Relaxed structures from a DFT study of interstitial H near the interface of Si3N4 on the polar faces of GaN

They can include metastable forms and reference structures, such as a clean host or a free molecule. Learned potentials proposed many of the starting structures, and made any amorphous part.

A periodic cell (Ga75H22N146Si50, charge -1), relaxed in r2SCAN:
293
Lattice="11.4786 0 0 -0.4415 11.4701 0 -0.2932 -0.2245 23.9293" pbc="T T T"
H 7.357 10.307 0.033
N 10.197 1.224 0.428
N 0.053 6.645 0.542
N 9.207 4.43 0.707
N 0.756 3.592 0.829
N 6.172 5.006 0.756
N 2.209 8.854 0.842
N 10.585 9.653 0.803
N 4.351 11.098 0.783
N 1.772 0.415 0.92
N 4.026 2.725 0.883
N 3.1 5.788 0.853
N 8.344 7.374 0.943
N 5.302 8.093 0.916
N 7.472 10.4 1.03
Ga 0.477 1.685 1.275
N 7.142 1.963 1.274
Ga 8.893 2.514 1.325
Ga 2.637 4.053 1.333
Ga 9.281 10.995 1.34
Ga 10.987 4.9 1.429
Ga 4.785 6.273 1.423
Ga 1.815 7.023 1.352
Ga 10.174 7.857 1.356
Ga 0.893 10.179 1.419
Ga 6.575 0.229 1.512
Ga 3.45 0.937 1.456
Ga 7.885 5.583 1.48
Ga 3.95 9.35 1.51
Ga 5.817 3.24 1.583
Ga 7.037 8.621 1.577
N 0.412 1.742 3.314
N 2.614 3.998 3.344
N 1.73 7.094 3.347
N 10.143 7.86 3.322
N 9.261 10.95 3.323
N 3.534 0.961 3.422
N 8.919 2.539 3.354
N 11.011 4.858 3.353
N 7.915 5.563 3.403
N 4.853 6.329 3.395
N 3.94 9.371 3.428
N 0.853 10.119 3.389
N 6.565 0.157 3.463
N 5.706 3.304 3.493
N 7.04 8.615 3.482
Ga 7.096 1.99 3.905
Ga 1.731 0.464 3.962
Ga 10.174 1.245 4.019
Ga 3.929 2.753 4.036
Ga 0.852 3.512 3.96
Ga 9.269 4.297 4.021
Ga 3.054 5.792 3.953
Ga -0.01 6.616 4.021
Ga 8.392 7.346 4.03
Ga 2.158 8.858 4.031
Ga 10.568 9.656 3.99
Ga 7.503 10.423 4.038
Ga 6.147 5.071 4.074
Ga 5.26 8.094 4.067
Ga 4.374 11.161 4.087
N 7.046 1.988 5.926
N 0.84 3.518 5.939
N 3.047 5.808 5.936
N 1.719 0.464 5.957
N 10.134 1.224 5.984
N 3.925 2.753 5.991
N 9.245 4.295 5.969
N 6.147 5.056 6.004
N -0.038 6.593 5.971
N 8.373 7.355 5.973
N 5.252 8.104 6.003
N 2.159 8.878 5.981
N 10.557 9.653 5.951
N 7.489 10.415 5.987
N 4.367 11.164 6.028
Ga 6.591 0.221 6.597
Ga 3.469 0.975 6.624
Ga 0.418 1.741 6.623
Ga 8.791 2.497 6.583
Ga 5.709 3.243 6.578
Ga 2.6 4.031 6.598
Ga 11.016 4.794 6.593
Ga 7.916 5.568 6.588
Ga 4.799 6.309 6.608
Ga 1.74 7.088 6.592
Ga 10.132 7.886 6.611
Ga 7.029 8.63 6.589
Ga 3.919 9.377 6.622
Ga 0.838 10.162 6.618
Ga 9.248 10.917 6.627
N 8.774 2.502 8.544
N 5.683 3.241 8.54
N 11.011 4.795 8.548
N 7.895 5.576 8.521
N 1.729 7.093 8.537
N 7.008 8.631 8.533
N 6.562 0.2 8.566
N 3.458 0.974 8.583
N 0.407 1.735 8.602
N 2.59 4.026 8.56
N 4.796 6.295 8.555
N 10.123 7.911 8.561
N 3.904 9.361 8.561
N 0.831 10.156 8.596
N 9.23 10.913 8.586
Ga 9.221 4.305 9.127
Ga -0.041 6.605 9.141
Ga 8.348 7.363 9.131
Ga 5.244 8.087 9.146
Ga 10.101 1.234 9.195
Ga 7.005 1.984 9.187
Ga 3.913 2.758 9.211
Ga 0.847 3.519 9.244
Ga 6.138 5.021 9.154
Ga 3.021 5.806 9.2
Ga 2.144 8.864 9.222
Ga 7.455 10.404 9.192
Ga 4.331 11.149 9.173
Ga 1.721 0.45 9.286
Ga 10.561 9.686 9.291
N 8.343 7.385 11.043
N 10.063 1.246 11.137
N 9.198 4.344 11.051
N 6.14 4.988 11.106
N 3.001 5.806 11.144
N -0.064 6.639 11.06
N 5.242 8.05 11.08
N 4.275 11.098 11.11
N 6.99 1.963 11.157
N 3.897 2.764 11.169
N 0.825 3.53 11.241
N 2.142 8.835 11.178
N 7.427 10.398 11.16
N 1.72 0.433 11.27
N 10.555 9.748 11.324
Ga 6.473 0.158 11.716
Ga 8.771 2.567 11.69
Ga 10.957 4.87 11.654
Ga 7.869 5.627 11.71
Ga 4.794 6.252 11.7
Ga 10.088 7.903 11.737
Ga 6.992 8.592 11.706
Ga 3.927 9.287 11.749
Ga 5.668 3.223 11.777
Ga 1.669 7.053 11.816
Ga 3.492 0.971 11.858
Ga 0.35 1.714 11.853
Ga 2.599 4.055 11.919
Ga 9.122 11.004 11.871
Ga 0.927 10.108 12.01
H 3.774 1.135 13.444
H 0.197 1.517 13.387
N 6.075 -0.018 13.543
N 8.916 2.951 13.54
N 10.768 5.199 13.582
N 8.058 5.776 13.628
N 4.992 6.096 13.596
N 9.972 7.82 13.632
N 6.957 8.28 13.591
N 1.374 7.124 13.733
N 4.034 8.676 13.735
N 2.924 4.277 13.791
N 8.992 -0.012 13.927
N 5.554 3.135 13.863
N 1.551 9.812 13.947
H -0.043 4.533 14.006
H 6.522 3.381 14.1
Si 9.124 4.57 14.076
Si 8.373 7.418 14.148
H 4.239 9.611 14.123
Si 5.467 7.606 14.187
Si -0.245 6.833 14.263
H 0.417 2.649 14.436
Si 4.528 4.646 14.352
Si 2.357 8.332 14.473
H 9.294 10.966 14.478
Si 5.554 1.317 14.563
Si 6.927 11.167 14.62
Si 8.797 1.71 14.696
N 0.518 3.391 15.134
Si 0.862 10.584 15.238
N 7.219 1.369 15.268
Si 2.139 3.901 15.254
N 1.481 0.792 15.483
N 10.634 10.623 15.641
N 9.17 4.315 15.741
N 3.324 2.729 15.832
N 4.61 0.449 15.889
N 10.066 1.825 15.878
N 5.649 7.643 15.896
N 8.427 7.848 15.854
N 6.551 10.169 15.931
N -0.426 6.774 16.007
N 4.667 4.826 16.082
Si 10.582 3.445 16.16
N 2.76 8.034 16.155
Si -0.145 0.783 16.253
Si 2.974 1.168 16.266
H 9.013 5.101 16.358
N 1.911 5.251 16.377
Si 6.992 8.576 16.439
Si 9.765 7.565 16.891
Si 4.328 7.924 16.889
N 1.242 10.014 16.881
Si 5.217 10.861 16.918
Si 4.486 3.334 16.973
H 6.377 2.057 17.081
Si 0.462 5.737 17.147
Si 3.399 5.387 17.194
Si -0.415 10.179 17.272
N 4.193 9.57 17.518
N 11.041 4.195 17.597
Si 2.459 9.154 17.601
N 5.637 2.36 17.718
H 6.773 6.047 17.825
N 2.533 1.342 17.907
N 10.263 8.894 17.918
N -0.211 0.295 17.962
N 9.356 6.414 18.078
N 4.007 6.698 18.084
N 7.01 8.747 18.145
N 6.754 0.116 18.18
N 3.436 3.991 18.183
H 2.008 0.595 18.337
H 8.65 2.166 18.528
N 0.563 6.726 18.581
Si 7.88 5.989 18.791
Si 2.621 2.711 18.933
Si 7.282 10.347 18.861
N 9.549 2.195 19
Si 10.006 3.868 19.024
Si 5.792 1.282 19.172
Si 10.24 0.666 19.337
N 8.311 4.425 19.326
N 2.053 8.834 19.33
Si 10.527 6.481 19.369
N 8.894 10.636 19.426
Si 10.048 9.277 19.618
Si 6.446 8.115 19.72
Si 4.226 6.28 19.807
Si 1.562 7.245 19.939
N 4.882 -0.085 19.968
N 1.284 2.996 19.987
N 3.832 2.273 20.055
N 5.403 4.933 20.098
N 10.885 4.94 20.062
N 7.458 6.863 20.244
N 2.528 5.845 20.265
N 9.858 7.749 20.3
N 4.836 7.916 20.262
N 6.573 9.747 20.308
N 6.351 2.485 20.376
Si 7.086 4.032 20.434
N 2.052 0.307 20.472
Si 1.081 4.606 20.63
N -0.102 9.87 20.583
Si 1.647 10.056 20.576
Si 4.84 3.426 20.694
Si 3.666 0.747 20.801
Si 4.709 9.725 20.794
N 10.817 0.895 20.996
Si 0.962 1.543 21.056
H -0.473 10.705 21.057
N 0.665 7.342 21.549
Si 8.664 7.367 21.469
H 0.113 8.2 21.512
N 3.063 9.846 21.686
Si 7.197 10.079 21.91
N 8.298 0.266 22.154
N 7.335 4.345 22.163
N 4.498 3.785 22.333
N 0.717 4.777 22.325
N 8.165 8.745 22.308
H 7.483 0.843 22.38
Si 9.76 1.259 22.447
N 9.523 6.034 22.374
N 5.473 10.102 22.397
N 3.978 0.885 22.462
N 9.967 3.033 22.498
N 1.2 2.018 22.599
H 5.515 6.217 22.579
Si -0.178 6.21 22.651
Si 8.927 4.403 22.844
Si 5.804 4.809 22.919
Si 0.256 3.276 23.016
Si 4.002 10.78 22.953
Si 4.404 2.322 23.224
H 5.841 2.125 23.419
H 1.968 8.645 23.749
H 10.243 9.427 23.711
H 5.047 7.935 23.826
H 7.993 7.297 23.861

A periodic cell (Ga75H22N146Si50, charge -1), relaxed in r2SCAN:
293
Lattice="11.4786 0 0 -0.4415 11.4701 0 -0.2932 -0.2245 23.9293" pbc="T T T"
H 7.469 10.588 0.045
N 10.115 1.304 0.485
N 0.045 6.65 0.537
N 9.192 4.417 0.701
N 6.984 1.988 0.838
N 3.853 2.723 0.848
N 6.144 4.995 0.764
N 2.167 8.876 0.844
N 10.529 9.675 0.797
N 4.291 11.099 0.796
N 1.677 0.46 0.865
N 0.826 3.604 0.873
N 3.079 5.798 0.892
N 8.317 7.372 0.934
N 5.274 8.101 0.898
N 7.436 10.454 1.051
Ga 0.377 1.717 1.335
Ga 8.739 2.514 1.26
Ga 10.139 7.865 1.337
Ga 9.246 11.049 1.347
Ga 5.694 3.194 1.421
Ga 10.964 4.881 1.414
Ga 4.778 6.285 1.41
Ga 1.79 7.043 1.366
Ga 0.838 10.207 1.393
Ga 6.521 0.294 1.459
Ga 3.369 0.919 1.464
Ga 2.616 4.103 1.488
Ga 7.861 5.582 1.451
Ga 7.019 8.657 1.521
Ga 3.922 9.348 1.506
N 0.36 1.767 3.342
N 8.794 2.527 3.298
N 10.974 4.851 3.345
N 10.118 7.869 3.312
N 9.236 10.964 3.335
N 6.53 0.215 3.42
N 3.477 0.967 3.419
N 5.655 3.284 3.387
N 2.587 4.023 3.432
N 7.882 5.571 3.383
N 4.829 6.339 3.39
N 1.699 7.107 3.359
N 7.011 8.642 3.446
N 3.913 9.379 3.425
N 0.822 10.141 3.372
Ga 1.679 0.475 3.983
Ga 10.099 1.267 4.003
Ga 7.016 2.016 3.962
Ga 3.909 2.751 4.041
Ga 0.811 3.529 3.995
Ga 9.215 4.289 3.983
Ga 6.113 5.051 4.022
Ga 3.038 5.83 3.983
Ga -0.048 6.619 4.013
Ga 8.356 7.36 4
Ga 2.126 8.879 4.025
Ga 10.538 9.666 3.982
Ga 7.464 10.45 4.003
Ga 5.247 8.106 4.052
Ga 4.345 11.174 4.063
N 7.01 2.002 5.942
N 9.22 4.293 5.942
N 10.535 9.661 5.947
N 1.69 0.473 5.966
N 10.099 1.242 5.973
N 3.907 2.756 5.993
N 0.815 3.527 5.96
N 6.121 5.048 5.97
N 3.029 5.823 5.954
N -0.061 6.598 5.967
N 8.348 7.362 5.953
N 5.235 8.112 5.993
N 2.134 8.89 5.977
N 7.458 10.43 5.964
N 4.345 11.173 6.01
Ga 6.564 0.223 6.599
Ga 3.448 0.978 6.625
Ga 0.385 1.748 6.627
Ga 8.766 2.51 6.588
Ga 5.679 3.259 6.596
Ga 2.582 4.04 6.6
Ga 10.985 4.803 6.591
Ga 7.89 5.572 6.562
Ga 4.791 6.316 6.599
Ga 1.716 7.099 6.594
Ga 10.106 7.891 6.599
Ga 7.011 8.641 6.575
Ga 3.9 9.383 6.612
Ga 0.813 10.167 6.622
Ga 9.22 10.927 6.609
N 8.761 2.508 8.545
N 10.996 4.8 8.547
N 7.884 5.577 8.503
N 4.793 6.299 8.55
N 1.72 7.098 8.539
N 7.001 8.637 8.523
N 6.551 0.204 8.566
N 3.448 0.976 8.583
N 0.393 1.739 8.604
N 5.671 3.248 8.55
N 2.581 4.03 8.563
N 10.112 7.914 8.554
N 3.896 9.366 8.555
N 0.82 10.159 8.597
N 9.218 10.919 8.575
Ga 9.208 4.311 9.129
Ga -0.051 6.61 9.139
Ga 8.338 7.364 9.122
Ga 5.238 8.092 9.141
Ga 10.089 1.237 9.196
Ga 6.996 1.988 9.19
Ga 3.9 2.76 9.218
Ga 0.837 3.524 9.244
Ga 6.133 5.028 9.158
Ga 3.017 5.81 9.199
Ga 2.138 8.869 9.223
Ga 7.447 10.407 9.189
Ga 4.322 11.15 9.178
Ga 1.71 0.452 9.287
Ga 10.549 9.689 9.285
N 8.347 7.381 11.038
N 10.065 1.247 11.138
N 9.2 4.345 11.054
N 6.145 4.989 11.11
N 3.008 5.807 11.146
N -0.058 6.64 11.059
N 5.248 8.051 11.078
N 4.279 11.098 11.115
N 6.995 1.964 11.159
N 3.899 2.761 11.174
N 0.83 3.532 11.243
N 2.148 8.837 11.18
N 7.431 10.398 11.159
N 1.72 0.432 11.269
N 10.556 9.747 11.321
Ga 6.478 0.159 11.72
Ga 8.775 2.568 11.698
Ga 10.962 4.872 11.654
Ga 7.874 5.627 11.719
Ga 4.8 6.255 11.707
Ga 10.093 7.902 11.734
Ga 7 8.591 11.705
Ga 5.67 3.22 11.778
Ga 1.677 7.055 11.815
Ga 3.934 9.287 11.753
Ga 3.492 0.969 11.867
Ga 0.352 1.715 11.854
Ga 2.607 4.056 11.926
Ga 9.128 11.004 11.872
Ga 0.932 10.107 12.012
H 3.76 1.116 13.446
H 0.207 1.516 13.39
N 6.104 -0.013 13.551
N 8.941 2.947 13.55
N 10.793 5.196 13.585
N 8.083 5.772 13.636
N 5.014 6.096 13.602
N 9.996 7.817 13.63
N 6.984 8.277 13.592
N 1.401 7.12 13.735
N 4.059 8.675 13.741
N 2.958 4.267 13.798
N 9.024 -0.015 13.933
N 5.583 3.125 13.864
H -0.014 4.531 14.004
N 1.568 9.807 13.953
H 6.556 3.371 14.087
Si 9.151 4.567 14.084
H 4.262 9.611 14.129
Si 8.4 7.416 14.153
Si 5.496 7.605 14.196
Si -0.218 6.832 14.264
H 0.454 2.647 14.445
Si 4.563 4.639 14.356
Si 2.383 8.327 14.481
H 9.325 10.959 14.483
Si 5.596 1.315 14.584
Si 6.959 11.162 14.626
Si 8.835 1.706 14.709
N 0.556 3.392 15.139
Si 0.888 10.582 15.248
N 7.258 1.363 15.283
Si 2.179 3.893 15.265
N 1.516 0.788 15.502
N 9.211 4.316 15.749
N 10.663 10.624 15.666
N 3.367 2.718 15.843
N 4.653 0.438 15.905
N 10.105 1.825 15.894
N 5.69 7.64 15.903
N 8.464 7.847 15.858
N 6.589 10.162 15.934
N -0.385 6.781 16.009
N 4.716 4.808 16.085
Si 10.623 3.446 16.17
N 2.8 8.028 16.164
Si -0.109 0.782 16.28
Si 3.014 1.158 16.281
H 9.061 5.106 16.363
N 1.959 5.244 16.391
Si 7.034 8.575 16.453
Si 9.803 7.566 16.899
Si 4.369 7.91 16.901
N 1.277 10.003 16.882
Si 5.268 10.846 16.934
Si 4.541 3.316 16.981
H 6.426 2.032 17.088
Si 3.452 5.37 17.201
Si 0.506 5.744 17.151
Si -0.375 10.174 17.293
N 4.238 9.559 17.527
N 11.091 4.2 17.603
Si 2.502 9.156 17.601
N 5.686 2.33 17.727
H 6.836 5.968 17.761
N 2.58 1.334 17.926
N 10.288 8.897 17.939
N -0.146 0.289 17.992
N 9.404 6.404 18.077
N 4.069 6.674 18.091
N 6.824 0.086 18.203
N 3.498 3.977 18.194
N 7.063 8.742 18.161
H 2.019 0.602 18.336
H 8.731 2.143 18.616
N 0.6 6.745 18.58
Si 7.924 5.931 18.751
Si 2.684 2.706 18.947
Si 7.341 10.328 18.927
N 9.655 2.19 19.035
Si 10.079 3.866 19.042
Si 5.875 1.247 19.179
N 8.369 4.385 19.324
N 2.088 8.854 19.328
Si 10.352 0.676 19.404
Si 10.565 6.498 19.375
N 8.955 10.662 19.486
Si 10.071 9.28 19.644
Si 6.485 8.066 19.717
Si 4.273 6.235 19.821
Si 1.605 7.267 19.931
N 4.956 -0.123 19.978
N 1.33 3.03 19.978
N 3.856 2.246 20.096
N 10.948 4.959 20.069
N 5.425 4.864 20.16
N 2.564 5.854 20.248
N 7.481 6.782 20.193
N 9.86 7.75 20.318
N 4.873 7.869 20.273
N 6.411 2.445 20.374
N 6.627 9.671 20.354
N 2.111 0.321 20.523
Si 7.146 4.001 20.453
Si 1.149 4.654 20.619
N -0.073 9.893 20.591
Si 1.673 10.064 20.585
Si 3.755 0.698 20.814
Si 4.915 3.333 20.761
Si 4.737 9.666 20.821
N 10.944 0.977 21.09
Si 1.094 1.608 21.071
H -0.436 10.721 21.09
Si 8.667 7.238 21.459
N 0.697 7.377 21.531
H 0.14 8.23 21.486
N 3.075 9.851 21.68
H 8.468 2.035 21.759
Si 7.189 9.854 22.01
N 7.404 4.316 22.177
N 0.874 4.873 22.329
N 9.594 5.982 22.346
N 8.407 -0.127 22.362
H 7.597 0.494 22.442
Si 9.619 1.362 22.387
N 4.544 3.606 22.418
N 8.053 8.466 22.392
N 5.448 9.998 22.435
N 4.077 0.904 22.485
N 1.704 2.306 22.545
N 10.288 3.119 22.606
H 5.49 6.099 22.551
Si -0.131 6.236 22.638
Si 9.043 4.367 22.846
Si 5.815 4.712 22.939
Si 4.018 10.779 22.972
Si 3.444 2.386 23.055
Si 0.455 3.402 23.074
H 10.182 9.461 23.705
H 7.968 7.349 23.844
H 5.011 7.951 23.808
H 1.934 8.656 23.751

A periodic cell (Ga75H22N146Si50, charge -1), relaxed in r2SCAN:
293
Lattice="11.4786 0 0 -0.4415 11.4701 0 -0.2932 -0.2245 23.9293" pbc="T T T"
H 7.251 10.321 0.034
N 10.193 1.211 0.475
N 0.025 6.629 0.567
N 9.224 4.383 0.714
N 1.708 0.437 0.843
N 0.796 3.574 0.849
N 6.188 4.953 0.808
N 2.178 8.855 0.824
N 10.551 9.632 0.797
N 4.314 11.097 0.776
N 7.006 1.966 0.869
N 3.878 2.726 0.852
N 3.079 5.776 0.877
N 5.282 8.073 0.882
N 8.325 7.343 0.958
N 7.429 10.401 1.024
Ga 8.758 2.479 1.252
Ga 9.243 10.966 1.332
Ga 6.538 0.267 1.448
Ga 3.396 0.91 1.446
Ga 0.427 1.684 1.364
Ga 10.977 4.87 1.436
Ga 4.788 6.248 1.397
Ga 1.796 7.027 1.354
Ga 10.146 7.839 1.37
Ga 0.857 10.186 1.38
Ga 5.715 3.169 1.455
Ga 2.611 4.083 1.473
Ga 7.89 5.547 1.491
Ga 3.932 9.338 1.473
Ga 7.014 8.607 1.554
N 0.371 1.738 3.344
N 8.815 2.497 3.287
N 1.703 7.085 3.348
N 10.118 7.844 3.33
N 9.23 10.93 3.311
N 6.541 0.185 3.412
N 3.486 0.946 3.405
N 5.664 3.256 3.408
N 2.585 3.997 3.416
N 10.984 4.826 3.357
N 7.897 5.541 3.409
N 4.833 6.311 3.379
N 3.919 9.358 3.4
N 0.825 10.121 3.359
N 7.013 8.605 3.465
Ga 1.695 0.447 3.985
Ga 10.105 1.231 3.998
Ga 7.028 1.985 3.961
Ga 3.91 2.728 4.041
Ga 0.818 3.505 4.005
Ga 9.229 4.255 3.997
Ga 6.116 5.028 4.031
Ga 3.039 5.805 3.976
Ga -0.038 6.597 4.023
Ga 8.362 7.332 4.026
Ga 2.132 8.857 4.012
Ga 10.543 9.644 3.981
Ga 7.463 10.419 4.01
Ga 5.238 8.078 4.05
Ga 4.352 11.151 4.053
N 7.013 1.978 5.938
N 9.222 4.266 5.948
N 3.026 5.798 5.946
N 10.533 9.641 5.94
N 1.692 0.45 5.961
N 10.099 1.215 5.963
N 3.904 2.736 5.989
N 0.816 3.503 5.96
N 6.119 5.028 5.972
N -0.062 6.575 5.969
N 8.346 7.338 5.966
N 5.229 8.089 5.988
N 2.133 8.868 5.964
N 7.458 10.406 5.963
N 4.344 11.152 5.999
Ga 6.562 0.201 6.6
Ga 3.449 0.958 6.625
Ga 0.384 1.725 6.627
Ga 8.767 2.482 6.592
Ga 5.678 3.235 6.595
Ga 2.581 4.018 6.606
Ga 10.986 4.78 6.598
Ga 7.889 5.545 6.569
Ga 4.785 6.293 6.601
Ga 1.717 7.078 6.593
Ga 10.107 7.871 6.604
Ga 7.005 8.618 6.579
Ga 3.896 9.364 6.608
Ga 0.812 10.144 6.618
Ga 9.219 10.903 6.614
N 8.757 2.486 8.543
N 5.662 3.228 8.546
N 10.991 4.779 8.548
N 7.876 5.555 8.504
N 4.782 6.278 8.547
N 1.712 7.078 8.534
N 6.991 8.619 8.521
N 3.886 9.349 8.546
N 6.543 0.186 8.562
N 3.442 0.96 8.578
N 0.385 1.722 8.597
N 2.574 4.011 8.564
N 10.104 7.896 8.551
N 0.811 10.139 8.585
N 9.21 10.9 8.573
Ga 9.202 4.29 9.131
Ga -0.061 6.591 9.139
Ga 8.329 7.344 9.12
Ga 5.227 8.073 9.136
Ga 10.084 1.217 9.201
Ga 6.988 1.972 9.191
Ga 3.893 2.743 9.227
Ga 6.123 5.007 9.159
Ga 3.006 5.791 9.206
Ga 2.127 8.85 9.217
Ga 7.438 10.39 9.193
Ga 4.313 11.134 9.178
Ga 1.701 0.434 9.277
Ga 0.832 3.505 9.252
Ga 10.54 9.671 9.286
N 8.331 7.362 11.031
N 10.057 1.23 11.138
N 9.189 4.327 11.052
N 6.129 4.973 11.108
N -0.08 6.621 11.055
N 5.23 8.034 11.066
N 4.265 11.086 11.11
N 1.7 0.418 11.242
N 6.984 1.957 11.155
N 3.886 2.749 11.182
N 0.822 3.518 11.249
N 2.988 5.791 11.151
N 2.129 8.821 11.168
N 7.416 10.386 11.16
N 10.539 9.729 11.312
Ga 6.461 0.154 11.717
Ga 8.767 2.55 11.7
Ga 10.949 4.854 11.662
Ga 7.86 5.607 11.716
Ga 4.783 6.239 11.704
Ga 10.073 7.886 11.734
Ga 6.982 8.573 11.694
Ga 3.917 9.273 11.737
Ga 5.657 3.207 11.786
Ga 1.65 7.042 11.812
Ga 3.465 0.95 11.874
Ga 0.346 1.698 11.857
Ga 9.116 10.988 11.879
Ga 2.596 4.044 11.951
Ga 0.914 10.101 11.997
H 3.634 1.082 13.437
H 0.228 1.5 13.396
N 6.105 0.04 13.549
N 8.952 2.925 13.547
N 10.775 5.182 13.59
N 8.061 5.738 13.63
N 4.993 6.087 13.595
N 9.954 7.802 13.625
N 6.956 8.245 13.569
N 1.348 7.131 13.726
N 4.033 8.676 13.709
N 2.945 4.27 13.828
N 9.034 -0.03 13.922
N 5.586 3.133 13.89
N 1.542 9.832 13.916
H -0.024 4.53 14.016
H 6.559 3.404 14.087
Si 9.139 4.545 14.089
Si 8.362 7.387 14.146
H 4.236 9.608 14.104
Si 5.464 7.599 14.18
Si -0.265 6.825 14.275
Si 4.551 4.647 14.386
Si 2.34 8.346 14.44
H 0.466 2.662 14.474
H 9.338 10.948 14.481
Si 5.659 1.354 14.621
Si 6.965 11.156 14.605
Si 8.867 1.691 14.716
N 0.558 3.403 15.171
Si 0.894 10.602 15.234
N 7.299 1.351 15.301
Si 2.178 3.915 15.311
N 1.564 0.799 15.545
N 10.663 10.668 15.629
N 9.186 4.29 15.753
N 8.408 7.802 15.848
N 6.545 10.105 15.847
N 4.682 0.497 15.905
N 10.132 1.823 15.897
N 3.399 2.77 15.895
N 5.64 7.623 15.89
N 11.01 6.749 16.018
N 4.721 4.858 16.116
N 2.747 8.052 16.096
Si 10.612 3.45 16.191
Si -0.07 0.8 16.291
Si 3.057 1.204 16.313
H 8.979 5.054 16.384
N 1.936 5.266 16.435
Si 6.991 8.544 16.44
Si 4.3 7.953 16.833
N 1.226 9.963 16.846
Si 9.7 7.505 16.934
Si 5.254 10.822 16.862
Si 4.593 3.365 17.04
H 6.542 2.189 17.181
Si 3.44 5.421 17.228
Si 0.461 5.771 17.164
Si -0.42 10.15 17.244
N 4.179 9.592 17.457
N 11.072 4.223 17.617
Si 2.46 9.154 17.58
N 5.77 2.4 17.822
N 10.195 8.904 17.901
N -0.09 0.272 17.982
N 2.663 1.384 17.976
H 6.656 5.782 18.029
N 6.845 -0.019 18.052
N 9.215 6.356 18.13
N 3.914 6.813 18.064
N 7.062 8.719 18.149
N 3.541 4.046 18.225
H 2.099 0.653 18.385
N 0.413 6.851 18.546
Si 7.402 10.318 18.851
N 9.781 2.182 19.048
Si 2.761 2.772 18.991
Si 7.79 5.81 18.968
Si 6.128 1.13 19.126
Si 10.081 3.86 19.051
H 8.768 2.05 19.217
N 2.039 8.902 19.321
Si 10.45 0.665 19.403
Si 10.422 6.495 19.36
N 8.386 4.29 19.499
N 9.006 10.691 19.468
Si 10.093 9.305 19.625
Si 6.45 8.133 19.731
Si 3.965 6.614 19.823
N 4.995 -0.034 19.922
Si 1.344 7.403 19.936
N 1.379 3.102 19.996
H 6.061 3.722 20.049
N 10.906 4.998 20.069
N 7.248 1.722 20.232
N 3.985 2.476 20.18
N 2.298 6.028 20.201
N 4.786 8.156 20.179
N 7.402 6.842 20.322
N 9.815 7.79 20.313
N 6.701 9.769 20.326
N 4.931 5.448 20.389
N 2.24 0.424 20.511
Si 7.396 3.337 20.575
Si 1.09 4.742 20.596
N -0.012 9.938 20.551
Si 1.747 10.157 20.58
Si 3.895 0.886 20.79
Si 4.665 3.915 20.765
Si 4.787 9.828 20.786
N 11.069 0.952 21.147
Si 1.188 1.66 21.067
H -0.405 10.714 21.106
H 7.916 0.78 21.452
Si 8.626 7.359 21.495
N 0.573 7.47 21.638
H 0.031 8.329 21.665
N 3.131 9.926 21.691
Si 7.288 10.084 21.95
N 8.496 0.207 22.145
N 7.444 3.959 22.23
N 0.754 4.876 22.325
N 9.496 5.993 22.384
N 8.171 8.704 22.4
N 5.542 10.17 22.396
N 4.166 0.992 22.48
Si 9.869 1.2 22.534
N 10.19 2.997 22.549
N 4.591 3.712 22.464
N 1.751 2.359 22.554
H 5.948 6.083 22.634
Si -0.219 6.257 22.67
Si 9.021 4.323 22.858
Si 4.066 10.853 22.946
Si 0.433 3.38 23.05
Si 5.953 4.652 22.982
Si 3.506 2.445 23.053
H 1.935 8.633 23.729
H 10.166 9.383 23.706
H 5.038 7.911 23.791
H 7.978 7.271 23.874
